Relaxed structures: Pm-3m TmAu(100) on R-3c ScBO3(10-14)

6 cells of TmAu(100) on 2 of ScBO3(10-14), with [011] along [1-210]; the film is strained by +0.6% and −4.0% in the plane and +2.2% along its normal. The learned potential PET-MAD placed the film on the substrate, for up to three pairs of terminations. DFT then relaxed up to 6 Å on each side of the interface, with the rest of the substrate held and the rest of the film rigid, and the same atoms of each slab alone.

The interface (24 Au, 28 B, 84 O, 28 Sc and 24 Tm atoms), relaxed in r2SCAN+rVV10:
188
Lattice="4.7643 0 0 0 14.9823 0 0 0 48" pbc="T T F"
O 3.188 1.545 7.45
O 1.574 5.293 7.448
O 3.188 9.036 7.45
O 1.574 12.784 7.448
O 1.028 2.392 8.09
O 3.733 6.137 8.09
O 1.028 9.883 8.09
O 3.733 13.628 8.09
B 2.42 2.403 8.152
B 2.342 6.149 8.152
B 2.42 9.894 8.152
B 2.342 13.64 8.152
Sc 4.68 0.556 8.295
Sc 0.082 4.303 8.293
Sc 4.68 8.047 8.295
Sc 0.082 11.794 8.293
O 3.041 3.332 9.006
O 1.72 7.076 9.007
O 3.041 10.823 9.006
O 1.72 14.567 9.007
O 4.08 0.821 10.226
O 0.682 4.567 10.225
O 4.08 8.312 10.226
O 0.682 12.058 10.225
B 0.011 1.711 11.021
O 1.382 1.714 10.999
Sc 2.408 3.569 10.985
O 3.379 5.46 10.998
B 4.75 5.457 11.021
Sc 2.353 7.315 10.985
B 0.011 9.202 11.021
O 1.382 9.205 10.999
Sc 2.408 11.06 10.985
B 4.75 12.948 11.021
O 3.379 12.951 10.998
Sc 2.353 14.806 10.985
O 4.08 2.585 11.817
O 0.68 6.331 11.817
O 4.08 10.076 11.817
O 0.68 13.822 11.817
O 3.072 0.112 12.986
O 1.692 3.858 12.986
O 3.072 7.603 12.986
O 1.692 11.349 12.986
O 1.003 0.989 13.797
B 2.382 0.989 13.797
Sc 0 2.862 13.797
B 2.382 4.735 13.797
O 3.761 4.735 13.797
Sc 0 6.608 13.797
O 1.003 8.481 13.797
B 2.382 8.481 13.797
Sc 0 10.353 13.797
B 2.382 12.226 13.797
O 3.761 12.226 13.797
Sc 0 14.099 13.797
O 3.072 1.867 14.608
O 1.692 5.612 14.608
O 3.072 9.358 14.608
O 1.692 13.103 14.608
O 0.69 3.142 15.787
O 4.075 6.888 15.787
O 0.69 10.633 15.787
O 4.075 14.379 15.787
B 0 0.274 16.598
O 1.379 0.274 16.598
Sc 2.382 2.147 16.598
B 0 4.019 16.598
O 3.385 4.019 16.598
Sc 2.382 5.892 16.598
B 0 7.765 16.598
O 1.379 7.765 16.598
Sc 2.382 9.638 16.598
B 0 11.511 16.598
O 3.385 11.511 16.598
Sc 2.382 13.383 16.598
O 4.075 1.151 17.408
O 0.69 4.897 17.408
O 4.075 8.642 17.408
O 0.69 12.388 17.408
O 1.692 2.427 18.587
O 3.072 6.172 18.587
O 1.692 9.918 18.587
O 3.072 13.663 18.587
Sc 0 1.431 19.398
B 2.382 3.304 19.398
O 3.761 3.304 19.398
Sc 0 5.177 19.398
O 1.003 7.049 19.398
B 2.382 7.049 19.398
Sc 0 8.922 19.398
B 2.382 10.795 19.398
O 3.761 10.795 19.398
Sc 0 12.668 19.398
O 1.003 14.541 19.398
B 2.382 14.541 19.398
O 3.072 0.435 20.209
O 1.692 4.181 20.209
O 3.072 7.927 20.209
O 1.692 11.672 20.209
O 0.669 9.203 21.334
O 0.718 1.72 21.392
O 4.093 5.448 21.37
O 4.08 12.946 21.354
B 4.754 10.081 22.135
Sc 2.363 11.981 22.144
Sc 2.394 0.754 22.217
B 4.708 6.333 22.202
Sc 2.345 8.229 22.188
O 3.38 10.064 22.248
O 1.371 13.843 22.194
B 4.76 13.834 22.153
B 0.086 2.59 22.255
O 3.47 2.597 22.309
Sc 2.479 4.457 22.354
O 1.305 6.285 22.498
O 4.002 7.28 22.899
O 0.681 10.986 22.896
O 4.051 14.698 22.953
O 0.831 3.407 23.082
O 1.54 8.585 24.086
O 2.949 12.156 24.107
O 1.743 0.898 24.238
O 3.47 4.881 24.215
Sc 0.363 6.976 24.685
Sc 4.507 11.009 24.765
Sc 0 14.758 24.935
O 0.886 12.899 25.035
B 2.258 12.967 24.979
B 2.104 9.352 25.084
B 2.412 1.625 25.194
Sc 0.101 3.59 25.155
O 3.79 1.727 25.264
O 3.463 9.286 25.329
O 1.463 5.297 25.612
B 2.999 5.262 25.564
O 2.978 13.894 25.698
O 1.346 10.258 25.801
O 3.586 6.572 25.956
O 1.649 2.316 26.124
Tm 3.112 8.289 27.43
Tm 0.396 5.846 27.628
Tm 2.817 3.477 27.755
Tm 0.877 11.029 27.807
Tm 3.142 13.521 27.829
Tm 0.576 1.224 27.871
Au 0.708 8.465 29.149
Au 3.208 10.633 29.261
Au 2.98 0.898 29.444
Au 0.484 3.648 29.44
Au 2.855 5.945 29.439
Au 0.722 13.66 29.405
Tm 0.563 6.013 31.238
Tm 3.006 8.454 31.164
Tm 0.658 10.945 31.202
Tm 0.599 0.995 31.287
Tm 2.945 3.487 31.259
Tm 3.025 13.416 31.252
Au 2.986 0.98 32.993
Au 0.604 3.477 32.993
Au 2.986 5.974 32.993
Au 0.604 8.471 32.993
Au 2.986 10.968 32.993
Au 0.604 13.465 32.993
Tm 0.604 0.98 34.787
Tm 2.986 3.477 34.787
Tm 0.604 5.974 34.787
Tm 2.986 8.471 34.787
Tm 0.604 10.968 34.787
Tm 2.986 13.465 34.787
Au 2.986 0.986 36.631
Au 0.603 3.483 36.631
Au 2.986 5.98 36.631
Au 0.603 8.477 36.631
Au 2.986 10.974 36.631
Au 0.603 13.471 36.631
Tm 0.6 0.976 38.497
Tm 2.982 3.473 38.497
Tm 0.6 5.97 38.497
Tm 2.982 8.467 38.497
Tm 0.6 10.965 38.497
Tm 2.982 13.462 38.497
Au 2.98 0.979 40.175
Au 0.598 3.476 40.175
Au 2.98 5.973 40.175
Au 0.598 8.47 40.175
Au 2.98 10.967 40.175
Au 0.598 13.464 40.175

The strained slab of Pm-3m TmAu(100) alone (24 Au and 24 Tm atoms), relaxed in r2SCAN+rVV10:
48
Lattice="4.7643 0 0 0 14.9823 0 0 0 25.92" pbc="T T F"
Tm 0.293 1.195 6.889
Tm 2.675 3.693 6.901
Tm 0.293 6.184 6.895
Tm 2.675 8.687 6.891
Tm 0.293 11.183 6.901
Tm 2.676 13.675 6.897
Au 2.675 1.191 8.431
Au 0.293 3.686 8.448
Au 2.675 6.196 8.438
Au 0.293 8.681 8.435
Au 2.676 11.178 8.446
Au 0.293 13.687 8.442
Tm 0.293 1.193 10.37
Tm 2.676 3.69 10.373
Tm 0.293 6.187 10.371
Tm 2.676 8.684 10.371
Tm 0.293 11.181 10.373
Tm 2.676 13.678 10.372
Au 2.675 1.193 12.131
Au 0.293 3.69 12.131
Au 2.675 6.187 12.131
Au 0.293 8.684 12.131
Au 2.675 11.181 12.131
Au 0.293 13.678 12.131
Tm 0.293 1.193 13.924
Tm 2.675 3.69 13.924
Tm 0.293 6.187 13.924
Tm 2.675 8.684 13.924
Tm 0.293 11.181 13.924
Tm 2.675 13.678 13.924
Au 2.675 1.198 15.769
Au 0.293 3.695 15.769
Au 2.675 6.192 15.769
Au 0.293 8.69 15.769
Au 2.675 11.187 15.769
Au 0.293 13.684 15.769
Tm 0.29 1.189 17.635
Tm 2.672 3.686 17.635
Tm 0.29 6.183 17.635
Tm 2.672 8.68 17.635
Tm 0.29 11.177 17.635
Tm 2.672 13.674 17.635
Au 2.67 1.192 19.313
Au 0.288 3.688 19.313
Au 2.67 6.186 19.313
Au 0.288 8.683 19.313
Au 2.67 11.18 19.313
Au 0.288 13.677 19.313

The interface (24 Au, 28 B, 84 O, 28 Sc and 24 Tm atoms), relaxed in r2SCAN+rVV10:
188
Lattice="4.7643 0 0 0 14.9823 0 0 0 48" pbc="T T F"
O 3.188 1.545 7.371
O 1.574 5.293 7.37
O 3.188 9.036 7.371
O 1.574 12.784 7.37
O 1.028 2.392 8.012
O 3.733 6.137 8.011
O 1.028 9.883 8.012
O 3.733 13.628 8.011
B 2.42 2.403 8.073
B 2.342 6.149 8.073
B 2.42 9.894 8.073
B 2.342 13.64 8.073
Sc 4.68 0.556 8.217
Sc 0.082 4.303 8.215
Sc 4.68 8.047 8.217
Sc 0.082 11.794 8.215
O 3.041 3.332 8.927
O 1.72 7.076 8.928
O 3.041 10.823 8.927
O 1.72 14.567 8.928
O 4.08 0.821 10.147
O 0.682 4.567 10.147
O 4.08 8.312 10.147
O 0.682 12.058 10.147
B 0.011 1.711 10.943
O 1.382 1.714 10.92
Sc 2.408 3.569 10.906
O 3.379 5.46 10.919
B 4.75 5.457 10.942
Sc 2.353 7.315 10.906
B 0.011 9.202 10.943
O 1.382 9.205 10.92
Sc 2.408 11.06 10.906
B 4.75 12.948 10.942
O 3.379 12.951 10.919
Sc 2.353 14.806 10.906
O 4.08 2.585 11.739
O 0.68 6.331 11.738
O 4.08 10.076 11.739
O 0.68 13.822 11.738
O 3.072 0.112 12.908
O 1.692 3.858 12.908
O 3.072 7.603 12.908
O 1.692 11.349 12.908
O 1.003 0.989 13.718
B 2.382 0.989 13.718
Sc 0 2.862 13.718
B 2.382 4.735 13.718
O 3.761 4.735 13.718
Sc 0 6.608 13.718
O 1.003 8.481 13.718
B 2.382 8.481 13.718
Sc 0 10.353 13.718
B 2.382 12.226 13.718
O 3.761 12.226 13.718
Sc 0 14.099 13.718
O 3.072 1.867 14.529
O 1.692 5.612 14.529
O 3.072 9.358 14.529
O 1.692 13.103 14.529
O 0.69 3.142 15.708
O 4.075 6.888 15.708
O 0.69 10.633 15.708
O 4.075 14.379 15.708
B 0 0.274 16.519
O 1.379 0.274 16.519
Sc 2.382 2.147 16.519
B 0 4.019 16.519
O 3.385 4.019 16.519
Sc 2.382 5.892 16.519
B 0 7.765 16.519
O 1.379 7.765 16.519
Sc 2.382 9.638 16.519
B 0 11.511 16.519
O 3.385 11.511 16.519
Sc 2.382 13.383 16.519
O 4.075 1.151 17.33
O 0.69 4.897 17.33
O 4.075 8.642 17.33
O 0.69 12.388 17.33
O 1.692 2.427 18.509
O 3.072 6.172 18.509
O 1.692 9.918 18.509
O 3.072 13.663 18.509
Sc 0 1.431 19.319
B 2.382 3.304 19.319
O 3.761 3.304 19.319
Sc 0 5.177 19.319
O 1.003 7.049 19.319
B 2.382 7.049 19.319
Sc 0 8.922 19.319
B 2.382 10.795 19.319
O 3.761 10.795 19.319
Sc 0 12.668 19.319
O 1.003 14.541 19.319
B 2.382 14.541 19.319
O 3.072 0.435 20.13
O 1.692 4.181 20.13
O 3.072 7.927 20.13
O 1.692 11.672 20.13
O 0.69 1.706 21.306
O 4.083 5.46 21.309
O 0.695 9.202 21.301
O 4.076 12.96 21.307
Sc 2.375 0.699 22.132
O 3.383 2.576 22.126
B 4.757 2.578 22.105
Sc 2.402 4.464 22.115
B 0.016 6.335 22.113
O 1.392 6.322 22.12
Sc 2.378 8.212 22.124
B 0.002 10.078 22.108
O 3.39 10.068 22.111
Sc 2.397 11.944 22.121
B 0.008 13.825 22.119
O 1.384 13.815 22.123
O 0.679 3.475 22.904
O 4.099 7.225 22.915
O 0.685 10.965 22.911
O 4.092 14.713 22.93
O 1.722 0.958 24.114
O 3.036 4.711 24.109
O 1.725 8.478 24.091
O 3.059 12.188 24.082
Sc 0.027 3.761 24.826
B 2.347 1.884 24.939
B 2.395 5.649 24.92
Sc 4.742 7.531 24.875
B 2.369 9.391 24.928
Sc 0.056 11.246 24.893
B 2.425 13.105 24.907
Sc 4.729 14.978 24.912
O 3.73 1.91 25.01
O 1.01 5.64 24.971
O 3.757 9.387 24.978
O 1.037 13.13 24.961
O 1.575 2.765 25.632
O 3.136 6.556 25.604
O 3.17 13.963 25.648
O 1.631 10.263 25.656
Au 4.281 6.012 27.813
Au 1.634 8.413 27.811
Au 1.688 13.716 27.844
Au 4.328 1.013 27.869
Au 1.853 3.659 27.858
Au 4.162 11.136 27.859
Tm 1.811 6.062 29.439
Tm 4.142 8.562 29.45
Tm 1.769 11.056 29.391
Tm 4.16 13.577 29.448
Tm 1.832 1.126 29.473
Tm 4.205 3.596 29.48
Au 4.155 11.078 31.233
Au 4.184 1.097 31.28
Au 4.178 6.086 31.306
Au 1.797 8.598 31.31
Au 1.799 13.549 31.33
Au 1.814 3.573 31.376
Tm 1.8 1.088 33.031
Tm 4.182 3.585 33.031
Tm 1.8 6.082 33.031
Tm 4.182 8.579 33.031
Tm 1.8 11.076 33.031
Tm 4.182 13.573 33.031
Au 4.182 1.088 34.825
Au 1.8 3.585 34.825
Au 4.182 6.082 34.825
Au 1.8 8.579 34.825
Au 4.182 11.076 34.825
Au 1.8 13.573 34.825
Tm 1.801 1.087 36.691
Tm 4.183 3.584 36.691
Tm 1.801 6.082 36.691
Tm 4.183 8.579 36.691
Tm 1.801 11.075 36.691
Tm 4.183 13.573 36.691
Au 4.179 1.088 38.612
Au 1.797 3.585 38.612
Au 4.179 6.082 38.612
Au 1.797 8.579 38.612
Au 4.179 11.076 38.612
Au 1.797 13.573 38.612
Tm 1.799 1.089 40.34
Tm 4.181 3.586 40.34
Tm 1.799 6.083 40.34
Tm 4.181 8.58 40.34
Tm 1.799 11.077 40.34
Tm 4.181 13.574 40.34

The strained slab of Pm-3m TmAu(100) alone (24 Au and 24 Tm atoms), relaxed in r2SCAN+rVV10:
48
Lattice="4.7643 0 0 0 14.9823 0 0 0 25.92" pbc="T T F"
Au 4.207 1.057 6.822
Au 1.825 3.554 6.822
Au 4.207 6.051 6.822
Au 1.825 8.548 6.822
Au 4.207 11.045 6.822
Au 1.825 13.542 6.822
Tm 1.825 1.057 8.405
Tm 4.207 3.554 8.405
Tm 1.825 6.051 8.405
Tm 4.207 8.548 8.405
Tm 1.825 11.045 8.405
Tm 4.207 13.542 8.405
Au 4.207 1.057 10.275
Au 1.825 3.555 10.275
Au 4.207 6.051 10.275
Au 1.825 8.549 10.275
Au 4.207 11.046 10.275
Au 1.825 13.543 10.275
Tm 1.826 1.057 12
Tm 4.208 3.554 12
Tm 1.826 6.051 12
Tm 4.208 8.548 12
Tm 1.826 11.045 12
Tm 4.208 13.542 12
Au 4.208 1.057 13.793
Au 1.826 3.554 13.793
Au 4.208 6.051 13.793
Au 1.826 8.548 13.793
Au 4.208 11.045 13.793
Au 1.826 13.542 13.793
Tm 1.827 1.056 15.66
Tm 4.209 3.553 15.66
Tm 1.827 6.051 15.66
Tm 4.209 8.547 15.66
Tm 1.827 11.044 15.66
Tm 4.209 13.542 15.66
Au 4.205 1.057 17.58
Au 1.823 3.554 17.58
Au 4.205 6.051 17.58
Au 1.823 8.548 17.58
Au 4.205 11.045 17.58
Au 1.823 13.542 17.58
Tm 1.825 1.058 19.308
Tm 4.207 3.555 19.308
Tm 1.825 6.052 19.308
Tm 4.207 8.549 19.308
Tm 1.825 11.046 19.308
Tm 4.207 13.543 19.308
